Relaxed structures: amorphous Si59B21P13Ge7 oxide

A learned potential made each cell by melting and quenching, and DFT then relaxed it at 0 K.

A cell of the glass, with its volume free (B7Ge2O67P5Si20), relaxed in r2SCAN+rVV10:
101
Lattice="11.1763 0 0 0 11.1763 0 0 0 11.1763" pbc="T T T"
O 6.251 11.045 0.06
O 9.58 10.68 0.431
O 2.138 4.497 0.589
O 8.444 5.941 0.688
P 9.844 5.289 0.833
Si 4.686 11 0.833
O 6.789 2.27 0.97
Si 6.836 5.815 1.004
O 10.885 6.225 1.224
O 6.332 7.283 1.407
P 1.761 9.942 1.355
O 4.379 5.089 1.547
O 5.037 9.529 1.477
O 2.972 10.794 1.498
O 0.512 10.723 1.649
O 9.648 4.025 1.721
B 10.26 0.026 1.777
O 10.227 1.456 1.817
P 2.968 4.882 1.847
O 4.89 1.071 1.869
B 5.773 2.086 1.914
O 6.861 4.889 2.319
O 1.851 8.694 2.267
O 2.221 6.124 2.423
Si 5.553 8.315 2.357
Si 10.144 2.805 2.687
O 2.652 3.769 2.882
O 9.63 10.568 2.906
O 5.636 2.936 2.953
O 4.242 7.635 3.028
Si 2.667 7.539 3.085
B 6.403 4.005 3.238
O 0.385 3.272 3.335
B 1.541 3.828 3.737
O 6.476 8.654 3.657
O 8.996 2.762 3.847
O 10.772 6.894 4.206
Si 10.292 10.595 4.37
O 9.188 5.266 4.482
B 9.473 6.578 4.484
O 0.437 9.675 4.454
O 6.825 4.095 4.55
O 2.198 7.598 4.63
O 10.842 0.923 4.652
Si 8.393 3.916 4.825
O 8.572 7.563 4.766
O 1.727 4.433 4.937
Si 7.042 7.996 5.009
Ge 0.567 8.059 5.026
O 6.21 6.741 5.604
O 9.365 10.153 5.669
O 5.269 10.932 5.95
Si 0.142 1.554 6.039
O 3.99 5.449 5.96
O 1.732 1.312 6.239
O 10.934 3.11 6.199
O 7.047 9.099 6.227
Si 2.523 4.853 6.272
O 8.623 3.592 6.407
Si 5.08 6.377 6.701
O 0.152 8.063 6.72
P 6.278 10.342 6.804
B 9.848 3.468 6.985
O 1.701 5.99 7.076
O 7.456 0.15 7.23
O 2.711 3.548 7.213
O 4.403 7.785 7.21
O 10.422 0.875 7.263
Ge 9.148 10.875 7.255
Si 2.471 1.989 7.525
Si 0.7 7.009 7.825
O 3.822 1.322 8.088
O 5.648 5.658 8.063
O 5.812 9.807 8.211
O 10.042 3.658 8.307
O 10.683 6.153 8.498
Si 4.696 8.656 8.552
O 1.353 1.799 8.717
O 1.053 10.602 8.929
O 1.342 7.907 8.994
O 3.396 9.44 9.047
O 9.3 10.371 9.043
B 0.69 0.722 9.168
Si 10.842 4.708 9.226
O 1.247 4.441 9.424
Si 1.87 9.332 9.501
Si 4.277 1.631 9.628
Si 5.21 6.008 9.609
O 5.87 1.959 9.672
O 5.219 7.645 9.701
O 3.658 5.529 9.789
O 10.776 1.002 10
O 3.439 2.951 10.084
O 8.345 1.208 10.214
Si 2.65 4.34 10.216
P 9.492 0.181 10.259
O 3.92 0.402 10.609
O 10.049 4.609 10.614
O 6.198 5.4 10.729
Si 6.808 1.305 10.831
O 1.672 9.319 11.113

A cell of the glass, with its volume free (B8Ge2O66P4Si20), relaxed in r2SCAN+rVV10:
100
Lattice="11.2061 0 0 0 11.2061 0 0 0 11.2061" pbc="T T T"
Si 5.806 1.995 0.237
Ge 8.634 5.385 0.244
O 2.236 11.181 0.236
O 4.398 1.233 0.378
Si 3.82 10.933 0.531
O 6.906 0.867 0.686
O 0.235 7.379 0.671
Si 1.477 1.269 0.903
O 6.654 8.786 1.016
O 7.395 6.265 1.104
O 5.849 3.197 1.326
O 11.164 0.94 1.367
O 8.699 2.455 1.466
O 9.661 4.61 1.453
O 4.657 5.511 1.483
O 11.109 9.811 1.493
B 10.47 10.996 1.581
Si 8.037 1.031 1.822
Si 7.579 7.713 1.832
Si 10.741 8.288 1.82
O 9.111 11.048 1.78
O 9.143 8.077 1.879
O 3.878 10.131 1.959
B 9.349 3.451 2.08
O 2.308 1.723 2.188
Si 5.014 4.17 2.314
O 3.601 3.611 2.802
B 4.727 9.624 2.872
B 2.896 2.509 3.141
O 0.221 7.92 3.243
O 5.871 10.357 3.237
O 7.388 1.056 3.345
O 9.664 3.222 3.422
O 7.085 7.611 3.363
O 4.592 8.422 3.511
O 4.89 1.455 3.587
O 6.023 4.514 3.558
P 6.006 0.568 3.887
O 10.263 5.54 3.889
O 2.451 2.299 4.435
Si 5.855 7.8 4.381
O 0.595 3.736 4.541
P 10.3 4.134 4.5
O 11.117 10.673 4.501
Ge 10.925 7.021 4.605
B 1.23 2.548 4.884
P 5.849 4.829 5.106
O 5.504 6.382 5.079
O 6.23 0.26 5.403
P 0.579 0.082 5.635
O 7.328 4.719 5.616
O 1.029 6.459 5.62
O 9.638 7.651 5.587
O 6.222 8.808 5.59
O 0.512 1.658 5.651
O 4.838 4.046 5.789
O 9.657 4.005 5.82
O 2.107 10.933 5.814
Si 5.926 10.176 6.386
O 2.345 8.431 6.578
Si 2.799 9.926 6.926
O 4.374 10.178 6.854
Si 8.218 4.457 7.044
Si 1.393 7.199 7.032
O 11.183 10.94 7.045
Si 9.6 7.312 7.201
O 9.049 5.822 7.458
O 11.149 7.578 7.699
O 6.895 10.311 7.651
O 8.735 3.06 7.77
O 8.626 8.365 7.897
O 6.852 4.525 8.043
O 2.254 6.358 8.097
O 2.133 10.25 8.382
Si 0.789 11.145 8.488
O 1.274 1.458 8.594
B 9.497 2.474 8.699
Si 7.679 9.361 8.712
O 1.819 3.952 8.939
O 9.168 1.178 9.046
O 10.558 3.099 9.315
Si 1.945 5.481 9.423
Si 0.92 2.751 9.496
B 9.55 11.161 9.457
Si 6.578 4.121 9.564
O 6.596 8.553 9.586
O 10.882 10.771 9.592
O 8.588 10.231 9.721
O 6.033 2.615 9.958
O 0.528 5.931 10.021
O 5.55 5.192 10.178
O 7.989 4.204 10.394
O 3.028 5.587 10.589
O 9.583 6.575 10.62
O 4.734 10.04 10.742
B 10.947 6.643 10.845
Si 5.684 8.734 10.902
O 1.316 2.469 11.037
O 4.671 7.511 11.04
Si 4.499 5.924 11.137

A cell of the glass, with its volume free (B6Ge3O65P4Si20), relaxed in r2SCAN+rVV10:
98
Lattice="11.1902 0 0 0 11.1902 0 0 0 11.1902" pbc="T T T"
B 1.706 4.045 0.031
O 4.874 4.964 0.037
O 9.495 10.508 0.025
O 7.365 7.104 0.227
O 7.236 4.042 0.261
O 6.961 10.531 0.368
Si 8.443 2.943 0.531
Ge 2.234 10.68 0.463
Si 4.343 1.746 0.802
O 7.749 1.7 1.246
O 2.132 4.543 1.211
O 1.071 0.363 1.435
O 9.668 3.456 1.424
Si 6.838 0.436 1.598
O 3.101 9.626 1.598
O 5.303 0.851 1.74
O 3.719 2.862 1.765
Si 7.361 7.03 1.832
B 3.265 4.149 1.889
O 8.679 6.242 2.315
O 6.033 6.29 2.356
O 7.393 8.511 2.461
O 3.818 7.637 2.715
O 3.81 4.964 2.835
O 1.307 8.183 2.771
P 2.671 8.679 2.78
Si 10.304 3.29 2.911
Si 1.108 0.879 2.967
O 0.419 2.344 2.986
O 7.311 11.042 2.993
Si 4.639 6.297 3.152
O 10.597 4.792 3.447
O 2.653 0.939 3.548
Si 7.694 9.599 3.59
Si 9.299 5.748 3.722
O 9.141 2.619 3.846
O 9.24 9.664 3.959
O 0.472 11.01 3.996
O 3.011 9.522 4.096
O 8.171 4.734 4.384
B 8.189 3.369 4.5
Si 3.339 11.056 4.534
O 4.921 0.004 4.691
O 4.901 6.432 4.729
O 9.596 7.001 4.673
O 6.773 9.34 4.894
Ge 10.446 10.294 4.991
O 7.237 2.726 5.235
Si 5.883 10.383 5.741
O 11.091 8.874 5.797
O 9.862 0.544 5.882
O 2.874 0.111 6.118
Si 10.316 7.455 6.097
Si 5.216 6.534 6.292
O 6.832 0.315 6.398
O 0.983 1.569 6.46
O 10.228 3.324 6.452
O 10.949 5.984 6.526
Si 6.895 1.91 6.57
O 6.671 7.137 6.616
Si 10.545 1.75 6.741
O 5.238 5.043 6.891
O 5.027 9.632 6.863
O 4.106 7.445 7.047
O 8.468 5.262 7.118
O 9.12 7.808 7.15
P 1.915 0.591 7.198
O 5.487 2.45 7.17
Si 10.027 4.801 7.18
B 4.107 8.763 7.418
Si 7.945 6.759 7.516
O 8.016 2.253 7.683
O 1.173 10.63 7.81
Si 5.165 3.842 7.913
O 10.418 1.343 8.315
O 2.635 1.405 8.3
O 3.243 9.25 8.338
O 0.736 8.035 8.42
O 1.077 3.576 8.47
O 3.677 3.776 8.478
O 10.293 4.742 8.786
Si 1.643 9.224 8.765
Ge 8.83 1.473 8.998
Si 2.451 2.912 8.973
O 7.562 6.767 9.096
O 6.17 4.058 9.207
B 0.259 4.316 9.319
O 7.893 0.047 9.375
O 7.906 8.91 9.941
B 7.621 7.572 10.183
O 9.061 2.558 10.298
O 1.617 9.866 10.29
O 2.386 2.997 10.59
O 0.601 4.575 10.614
P 8.189 10.279 10.606
P 5.837 3.984 10.739
O 5.335 2.486 10.883
O 3.427 0.683 11.189

A cell of the glass, with its volume free (B7Ge2O67P5Si20), relaxed in r2SCAN+rVV10:
101
Lattice="11.2473 0 0 0 11.2473 0 0 0 11.2473" pbc="T T T"
O 6.687 3.713 0.094
O 6.37 10.224 0.237
O 2.537 5.602 0.421
Si 5.442 2.772 0.47
O 11.229 5.01 0.454
B 5.6 0.041 0.598
Si 9.758 5.601 0.58
O 9.744 7.2 0.582
O 3.492 8.377 0.614
O 4.225 11.195 0.6
O 6.094 1.316 0.697
Ge 2.148 7.267 0.674
Si 1.451 4.467 0.828
O 1.486 10.424 0.787
Ge 3.141 9.991 1.169
O 9.147 1.413 1.476
O 4.922 3.493 1.863
O 9.16 4.979 1.968
O 1.417 7.4 2.286
O 1.484 4.149 2.394
O 6.753 5.203 2.438
O 4.343 5.889 2.523
B 9.215 0.795 2.672
P 5.234 4.764 2.723
O 3.229 9.962 2.94
O 5.653 10.734 2.938
O 10.466 0.388 3.1
P 8.122 4.715 3.072
O 0.377 9.545 3.212
O 8.107 0.521 3.397
O 8.102 3.383 3.636
B 2.076 4.037 3.602
Si 0.66 7.98 3.585
O 10.461 7.191 3.667
P 4.45 10.539 3.736
O 1.444 0.476 3.871
O 2.575 2.81 3.981
P 0.167 10.851 4.043
O 8.404 5.911 4.107
O 5.305 4.169 4.155
O 3.933 0.603 4.434
O 2.216 5.102 4.447
Si 2.519 1.382 4.682
P 9.873 6.172 4.7
O 10.637 4.956 4.901
O 4.598 9.502 4.882
Si 8.079 0.447 4.997
O 1.263 7.937 5.085
O 11.11 10.583 5.444
O 9.336 1.355 5.516
O 8.317 10.187 5.599
O 6.655 0.854 5.697
Si 5.309 4.619 5.724
O 5.352 6.237 5.826
O 9.645 7.044 5.971
Si 2.436 4.941 6.055
O 2.218 1.496 6.256
O 3.878 4.221 6.349
O 6.543 3.872 6.414
B 6.104 7.156 6.49
Si 4.418 9.388 6.505
O 1.313 3.961 6.642
Si 1.748 7.847 6.641
O 7.42 6.843 6.671
B 8.595 7.505 6.746
O 2.377 6.366 6.789
O 5.561 8.326 6.937
O 2.928 8.937 6.872
Si 9.765 1.435 7.086
O 4.693 10.859 7.126
Si 6.098 0.419 7.186
Si 8.525 10.117 7.226
Si 1.471 2.507 7.302
O 11.214 1.965 7.539
O 8.818 8.574 7.543
O 8.593 2.437 7.597
Si 7.098 3.027 7.673
O 9.617 11.194 7.75
O 0.671 8.048 7.848
O 7.129 10.632 7.894
O 6.029 1.82 7.999
O 2.382 2.75 8.621
O 7.199 4.052 8.904
Si 0.425 8.52 9.392
O 0.864 10.071 9.491
O 10.106 8.458 9.83
O 2.28 0.841 10.241
Si 2.707 2.386 10.162
Si 7.926 3.79 10.317
O 8.868 2.468 10.387
O 1.219 7.615 10.475
O 4.24 2.699 10.625
O 8.824 5.091 10.625
O 8.477 11.099 10.724
Si 1.023 11.178 10.651
O 10.918 0.792 10.85
B 9.35 8.168 10.923
B 7.674 10.067 11.121
Si 9.358 1.127 11.152
O 1.741 3.171 11.185
O 8.171 8.794 11.184

A cell of the glass, with its volume free (B8Ge3O68P4Si20), relaxed in r2SCAN+rVV10:
103
Lattice="11.6603 0 0 0 11.6603 0 0 0 11.6603" pbc="T T T"
O 9.745 5.458 0.252
O 4.025 0.025 0.378
Si 10.75 6.67 0.409
Si 4.641 1.48 0.735
Si 6.353 5.213 0.725
O 1.742 8.41 0.8
O 0.589 6.128 0.875
O 3.076 6.177 1.014
O 9.469 3.007 1.06
O 6.138 1.327 1.343
P 1.779 6.997 1.313
O 8.103 11.346 1.291
O 5.323 4.301 1.539
O 10.239 7.55 1.682
O 7.118 6.205 1.771
O 3.801 2.217 1.906
Si 7.241 0.636 2.31
Si 9.074 3.08 2.636
Si 4.492 3.467 2.668
B 7.958 5.761 2.729
Si 3.391 6.064 2.69
O 8.199 4.429 2.906
O 1.922 6.899 2.872
O 8.214 1.76 2.964
O 3.331 4.527 3.086
O 4.625 6.984 3.062
P 10.118 7.213 3.231
O 10.935 5.859 3.382
O 8.64 6.745 3.439
O 10.408 3.246 3.541
O 6.653 11.454 3.547
O 5.471 9.414 3.712
O 5.386 2.962 3.896
O 10.52 8.328 4.058
Si 4.9 8.015 4.319
B 6.058 10.488 4.305
Si 10.903 4.539 4.385
O 0.765 4.235 4.854
O 5.95 5.026 4.861
O 3.393 8.273 4.914
B 5.801 3.698 5.008
O 2.665 5.764 5.262
O 5.899 7.381 5.362
O 9.907 4.828 5.59
O 2.989 3.272 5.661
P 2.052 4.38 5.73
O 5.977 10.586 5.696
Si 2.499 7.31 5.84
O 0.933 7.615 5.812
B 6.233 6.049 5.89
O 6.12 2.965 6.122
O 7.629 6.046 6.244
O 8.647 10.619 6.466
Si 9.134 5.853 6.608
O 10.002 7.215 6.598
O 11.103 9.623 6.551
Si 11.362 8.045 6.762
O 5.382 5.754 7.049
Ge 7.049 11.027 6.973
O 10.656 0.515 7.145
O 1.467 4.678 7.162
Si 10.095 10.652 7.208
O 3.12 7.292 7.319
O 6.839 0.938 7.641
Si 6.257 2.477 7.629
O 9.877 2.654 7.745
Si 4.378 6.506 8.005
B 10.189 1.387 8.089
O 9.269 5.182 8.088
O 0.216 7.834 8.278
O 4.84 2.478 8.418
O 7.379 3.322 8.44
O 6.885 10.029 8.487
Si 8.948 3.693 8.591
Ge 2.12 4.685 8.823
O 9.888 10.297 8.808
O 5.108 7.608 8.941
O 3.682 5.413 9
O 9.94 0.944 9.385
O 2.424 3.107 9.469
O 3.167 0.693 9.609
Si 3.777 2.206 9.6
O 0.818 5.546 9.591
Si 0.628 7.18 9.663
B 9.797 11.286 9.737
O 4.912 10.544 9.836
P 6.384 10.167 9.927
O 9.419 3.562 10.126
O 2.037 7.743 10.187
Si 3.531 11.13 10.595
O 11.044 7.462 10.712
Ge 5.179 7.663 10.659
O 6.571 8.857 10.71
O 2.361 10.06 10.706
O 7.136 11.246 10.735
O 4.578 2.364 11.024
O 9.472 11.002 11.048
B 2.548 8.699 11.108
O 5.659 6.145 11.284
O 3.942 8.489 11.498
Si 9.015 4.053 11.576
O 7.419 4.268 11.635
B 8.276 11.191 11.627

A cell of the glass, with its volume free (B7Ge2O67P5Si20), relaxed in r2SCAN+rVV10:
101
Lattice="11.2079 0 0 0 11.2079 0 0 0 11.2079" pbc="T T T"
O 3.243 7.51 0.63
Si 6.864 9.696 0.571
O 8.336 1.763 0.65
O 6.141 4.431 0.784
Si 1.812 6.789 0.769
Si 8.312 7.273 0.825
O 5.59 8.787 0.935
O 8.192 8.872 1.016
O 9.763 6.615 1.164
Si 10.038 5.008 1.336
O 2.026 5.255 1.284
O 6.792 11.091 1.422
O 11.179 0.831 1.653
P 7.854 0.981 1.779
O 8.652 4.342 1.774
O 7.24 6.543 1.807
O 0.98 7.761 1.817
B 1.264 4.292 1.894
Si 7.146 4.931 1.935
Ge 4.225 8.269 1.856
O 10.652 9.724 1.916
O 1.69 2.994 1.997
B 10.288 11.078 1.993
O 0.019 4.657 2.384
O 3.583 9.802 2.432
O 9.016 0.139 2.454
Si 1.069 1.607 2.577
O 2.31 0.56 2.781
P 0.297 8.748 2.765
B 2.453 10.416 2.838
O 7.109 1.771 2.874
O 4.413 7.071 3.121
O 6.649 4.354 3.34
O 1.397 9.648 3.387
O 10.648 8.06 3.767
O 0.242 1.921 3.925
Si 6.947 2.914 4.025
O 2.121 6.115 4.058
Si 3.682 6.336 4.381
B 1.117 5.374 4.674
O 4.26 4.889 4.786
O 8.321 2.975 4.851
O 5.694 2.698 5.001
O 1.39 4.053 4.979
O 11.142 5.92 4.952
O 6.787 0.09 5.104
B 10.947 7.317 5.173
Si 0.616 2.676 5.308
O 0.922 8.006 5.63
O 3.811 7.325 5.693
O 6.311 7.85 5.705
Si 4.844 3.797 5.825
O 1.603 1.64 6.048
O 9.786 7.481 5.986
O 8.607 9.769 6.001
Si 8.951 2.506 6.247
O 10.514 2.873 6.216
P 7.688 10.991 6.2
O 8.772 0.895 6.474
P 5.071 7.878 6.466
O 3.773 2.927 6.659
O 3.723 0.226 6.77
O 5.746 4.601 6.885
Si 9.452 8.731 6.919
O 4.613 9.284 6.947
Si 2.911 1.606 6.963
B 3.498 10.102 6.978
Si 1.04 8.581 7.117
O 2.268 9.617 7.229
O 8.221 3.16 7.523
O 10.858 9.366 7.46
O 6.966 10.707 7.574
O 5.12 7.023 7.792
Si 6.01 5.66 8.058
O 7.585 5.971 8.121
O 1.233 7.306 8.121
O 8.573 8.363 8.235
O 2.433 1.748 8.51
O 0.869 4.74 8.895
O 10.085 6.387 9.038
Si 8.565 6.925 8.971
Si 6.76 0.011 9.098
Si 8.442 2.66 9.061
Si 0.489 6.324 9.145
O 10.048 2.537 9.225
O 5.22 0.504 9.322
O 7.797 1.208 9.274
O 5.497 5.076 9.481
P 2.058 1.199 9.928
Ge 0.089 3.518 9.879
O 7.702 3.75 9.988
O 1.367 11.132 10.001
B 4.679 1.469 10.118
O 6.967 10.051 10.202
O 5.301 2.626 10.371
O 1.296 2.433 10.539
Si 6.167 3.971 10.459
O 7.963 6.98 10.476
O 0.989 6.779 10.618
O 3.43 1.246 10.688
O 10.573 4.403 11.163
